Relaxed crystal structures

Zn3Sb4O6F6 (I-43m), relaxed in HSE06:
{"group": "I-43m", "cell": {"a": 8.212}, "sites": [["Zn", "6b", 0, 0.5, 0.5], ["Sb", "8c", 0.159, 0.159, 0.159], ["O", "12e", 0.2482, 0, 0], ["F", "12d", 0.25, 0.5, 0]]}

ZnF2 (I-42d), relaxed in HSE06:
{"group": "I-42d", "cell": {"a": 5.956, "c": 8.615}, "sites": [["Zn", "4a", 0, 0, 0], ["F", "8d", 0.0838, 0.25, 0.125]]}

Zn5SbO7F (P213), relaxed in HSE06:
{"group": "P2_13", "cell": {"a": 8.602}, "sites": [["Zn", "4a", 0.0175, 0.0175, 0.0175], ["Zn", "4a", 0.2529, 0.2529, 0.2529], ["Zn", "12b", 0.1322, 0.3865, 0.8812], ["Sb", "4a", 0.6249, 0.6249, 0.6249], ["O", "4a", 0.3825, 0.3825, 0.3825], ["O", "12b", 0.1263, 0.1049, 0.383], ["O", "12b", 0.1385, 0.87, 0.1438], ["F", "4a", 0.8798, 0.8798, 0.8798]]}

Zn5O2F6 (P4332), relaxed in HSE06:
{"group": "P4_332", "cell": {"a": 8.702}, "sites": [["Zn", "8c", 0.982, 0.982, 0.982], ["Zn", "12d", 0.125, 0.3796, 0.8704], ["O", "8c", 0.3942, 0.3942, 0.3942], ["F", "24e", 0.1085, 0.15, 0.3741]]}

Zn3O2F2 (F-43m), relaxed in HSE06:
{"group": "F-43m", "cell": {"a": 8.676}, "sites": [["Zn", "4a", 0, 0, 0], ["Zn", "4c", 0.25, 0.25, 0.25], ["Zn", "16e", 0.6121, 0.6121, 0.6121], ["O", "16e", 0.3811, 0.3811, 0.3811], ["F", "16e", 0.8689, 0.8689, 0.8689]]}

Zn3O2F2 (I41md), no spin, relaxed in HSE06:
{"group": "I4_1md", "cell": {"a": 5.984, "c": 9.35}, "sites": [["Zn", "4a", 0, 0, 0.99], ["Zn", "8b", 0, 0.2338, 0.6746], ["O", "8b", 0, 0.271, 0.8823], ["F", "8b", 0, 0.2278, 0.3738]]}

Zn13Sb2O16F4 (I-4), relaxed in HSE06:
{"group": "I-4", "cell": {"a": 13.638, "c": 8.615}, "sites": [["Zn", "2a", 0, 0, 0], ["Zn", "2c", 0, 0.5, 0.25], ["Zn", "8g", 0.7183, 0.105, 0.5245], ["Zn", "8g", 0.1973, 0.0965, 0.2475], ["Zn", "8g", 1.0013, 0.7447, 0.116], ["Zn", "8g", 0.7921, 0.1449, 0.1307], ["Zn", "8g", 0.094, 0.0481, 0.6099], ["Zn", "8g", 0.3915, 0.9512, 0.1217], ["Sb", "8g", 0.7012, 0.8511, 0.6242], ["O", "8g", 0.8407, 0.8072, 0.6306], ["O", "8g", 0.7527, 0.9872, 0.6403], ["O", "8g", 0.7063, 0.8506, 0.8552], ["O", "8g", 0.5625, 0.8981, 0.6187], ["O", "8g", 0.6508, 0.715, 0.6179], ["O", "8g", 0.6958, 0.8528, 0.3942], ["O", "8g", 0.5049, 0.754, 0.3844], ["O", "8g", 0.9079, 0.952, 0.3733], ["F", "8g", 0.8949, 0.9456, 0.882], ["F", "8g", 0.5925, 0.046, 0.3672]]}

Zn5SbO7F (Cm), relaxed in HSE06:
{"group": "Cm", "cell": {"a": 10.576, "b": 18.27, "c": 6.048, "beta": 125.22}, "sites": [["Zn", "2a", 0.004, 0, 0.011], ["Zn", "4b", -0.0168, 0.3318, -0.0429], ["Zn", "2a", 0.7449, 0, 0.2386], ["Zn", "4b", 0.24, 0.1674, 0.2205], ["Zn", "4b", 0.6053, 0.0815, 0.5768], ["Zn", "4b", 0.606, 0.4138, 0.5825], ["Zn", "2a", 0.3836, 0, 0.1108], ["Zn", "4b", 0.3597, 0.3343, 0.5722], ["Zn", "4b", 0.3585, 0.334, 0.1028], ["Sb", "4b", 0.6153, 0.2484, 0.5919], ["Sb", "2a", 0.3652, 0, 0.6014], ["O", "2a", 0.1342, 0, 0.3922], ["O", "4b", 0.8448, 0.2421, 0.8205], ["O", "4b", 0.8546, 0.4242, 0.8277], ["O", "4b", 0.1177, 0.3306, 0.3664], ["O", "4b", 0.1196, 0.3314, 0.8215], ["O", "4b", 0.8744, 0.0889, 0.3533], ["O", "2a", 0.6137, 0, 0.3709], ["O", "2a", 0.5927, 0, 0.8165], ["O", "4b", 0.3862, 0.2508, 0.3646], ["O", "4b", 0.3593, 0.0741, 0.3548], ["O", "4b", 0.1076, 0.1739, 0.3556], ["O", "4b", 0.1117, 0.173, 0.8172], ["F", "4b", 0.8692, 0.0845, 0.8508], ["F", "2a", 0.1162, 0, 0.8462]]}

Zn3Sb2O3F6 (I-43m), relaxed in HSE06:
{"group": "I-43m", "cell": {"a": 10.475}, "sites": [["Zn", "12d", 0.25, 0.5, 0], ["Sb", "8c", 0.12, 0.12, 0.12], ["O", "12e", 0.1982, 0, 0], ["F", "24g", 0.1494, 0.1494, 0.4753]]}

Zn8SbO9F3 (Imm2), relaxed in HSE06:
{"group": "Imm2", "cell": {"a": 6.028, "b": 18.557, "c": 8.593}, "sites": [["Zn", "2a", 0, 0, 0], ["Zn", "4d", 0, 0.3358, -0.0022], ["Zn", "2b", 0, 0.5, 0.3094], ["Zn", "4d", 0, 0.1642, 0.2692], ["Zn", "4d", 0, 0.0886, 0.6075], ["Zn", "4d", 0, 0.4076, 0.6458], ["Zn", "4c", 0.2538, 0, 0.3825], ["Zn", "8e", 0.235, 0.3319, 0.3842], ["Sb", "4d", 0, 0.2477, 0.6387], ["O", "4d", 0, 0.2425, 0.8681], ["O", "4d", 0, 0.4242, 0.8721], ["O", "8e", 0.2715, 0.3311, 0.1423], ["O", "4d", 0, 0.4089, 0.4085], ["O", "4d", 0, 0.2503, 0.4091], ["O", "4d", 0, 0.0736, 0.3856], ["O", "8e", 0.2684, 0.1758, 0.1323], ["F", "4d", 0, 0.086, 0.8786], ["F", "4c", 0.2597, 0, 0.1243], ["F", "4c", 0.2296, 0, 0.6561]]}

Zn5SbO7F (Pmn21), relaxed in HSE06:
{"group": "Pmn2_1", "cell": {"a": 6.01, "b": 6.102, "c": 8.682}, "sites": [["Zn", "2a", 0, 0.7852, 0.008], ["Zn", "2a", 0, 0.2552, 0.2582], ["Zn", "2a", 0, 0.4962, 0.6049], ["Zn", "4b", 0.2396, 0.7446, 0.3723], ["Sb", "2a", 0, -0.003, 0.628], ["O", "2a", 0, 0.0271, 0.8572], ["O", "4b", 0.2738, 0.7628, 0.1325], ["O", "2a", 0, 0.5214, 0.3771], ["O", "2a", 0, 0.9943, 0.4], ["O", "4b", 0.2723, 0.2369, 0.1232], ["F", "2a", 0, 0.5045, 0.8809]]}

Zn5SbO7F (Imm2), relaxed in HSE06:
{"group": "Imm2", "cell": {"a": 6.031, "b": 12.319, "c": 8.579}, "sites": [["Zn", "4d", 0, 0.1322, 0.635], ["Zn", "4d", 0, 0.3767, 0.3943], ["Zn", "4d", 0, 0.2504, 0.9853], ["Zn", "8e", 0.2602, 0.1231, 0.2554], ["Sb", "2a", 0, 0, 0.9894], ["Sb", "2b", 0, 0.5, 0.0291], ["O", "2a", 0, 0, 0.2249], ["O", "2b", 0, 0.5, 0.791], ["O", "2a", 0, 0, 0.7662], ["O", "2b", 0, 0.5, 0.2544], ["O", "4d", 0, 0.2652, 0.7542], ["O", "8e", 0.2226, 0.1197, 1.0122], ["O", "8e", 0.2243, 0.3814, 0.0064], ["F", "4d", 0, 0.2408, 0.2664]]}
